Relaxed structures: R-3c GaBO3(10-14) on Pnma GeS(100)

1 cell of GaBO3(10-14) on 2 of GeS(100), with [1-210] along [001]; the film is strained by +1.8% and −3.5% in the plane and +0.7% along its normal. The learned potential PET-MAD placed the film on the substrate, for up to three pairs of terminations. DFT then relaxed up to 6 Å on each side of the interface, with the rest of the substrate held and the rest of the film rigid, and the same atoms of each slab alone.

The strained slab of R-3c GaBO3(10-14) alone (14 B, 14 Ga and 42 O atoms), relaxed in r2SCAN+rVV10:
70
Lattice="0 4.4093 0 -7.2042 0 0 0 0 30.72" pbc="T T F"
O -6.795 1.098 6.605
O -3.193 2.57 6.605
O -4.161 0.517 7.286
B -0.525 1.768 7.296
B -4.128 1.9 7.296
O -0.559 3.151 7.287
Ga -2.386 3.961 7.509
Ga -5.988 4.116 7.508
O -1.469 1.124 8.139
O -5.071 2.544 8.138
O -6.251 0.309 9.323
O -2.649 3.358 9.323
O -3.576 0.984 10.034
Ga -1.759 1.808 10.028
Ga -5.362 1.86 10.028
O -7.178 2.685 10.035
B -7.174 4.045 10.083
B -3.572 4.033 10.084
O -0.881 0.302 10.859
O -4.483 3.366 10.859
O -5.68 1.161 11.907
O -2.072 2.508 11.909
O -2.98 0.479 12.702
B -6.579 1.824 12.708
B -2.976 1.842 12.703
O -6.576 3.188 12.71
Ga -4.778 4.037 12.706
Ga -1.176 4.038 12.705
O -0.278 1.157 13.502
O -3.876 2.505 13.503
O -5.077 0.303 14.564
O -1.481 3.366 14.562
O -2.377 0.983 15.365
Ga -4.182 1.833 15.36
Ga -0.58 1.833 15.361
O -5.986 2.684 15.357
B -5.982 4.047 15.358
B -2.381 4.029 15.363
O -6.881 0.3 16.158
O -3.284 3.362 16.157
O -4.487 1.161 17.217
O -0.879 2.508 17.219
O -1.788 0.479 18.012
B -5.386 1.824 18.018
B -1.784 1.842 18.013
O -5.383 3.188 18.02
Ga -7.188 4.038 18.015
Ga -3.586 4.037 18.016
O -6.29 1.157 18.812
O -2.683 2.505 18.813
O -3.88 0.3 19.866
O -0.278 3.364 19.865
B -4.79 4.044 20.642
B -1.189 4.029 20.641
O -1.184 0.979 20.693
Ga -3.001 1.808 20.692
Ga -6.605 1.857 20.694
O -4.786 2.684 20.696
O -5.713 0.308 21.402
O -2.109 3.353 21.402
O -3.295 1.123 22.587
O -6.896 2.543 22.59
Ga -2.388 3.958 23.216
Ga -5.989 4.117 23.217
B -4.238 1.766 23.43
B -0.636 1.901 23.432
O -4.207 3.145 23.449
O -0.605 0.52 23.45
O -5.166 1.088 24.125
O -1.566 2.577 24.126
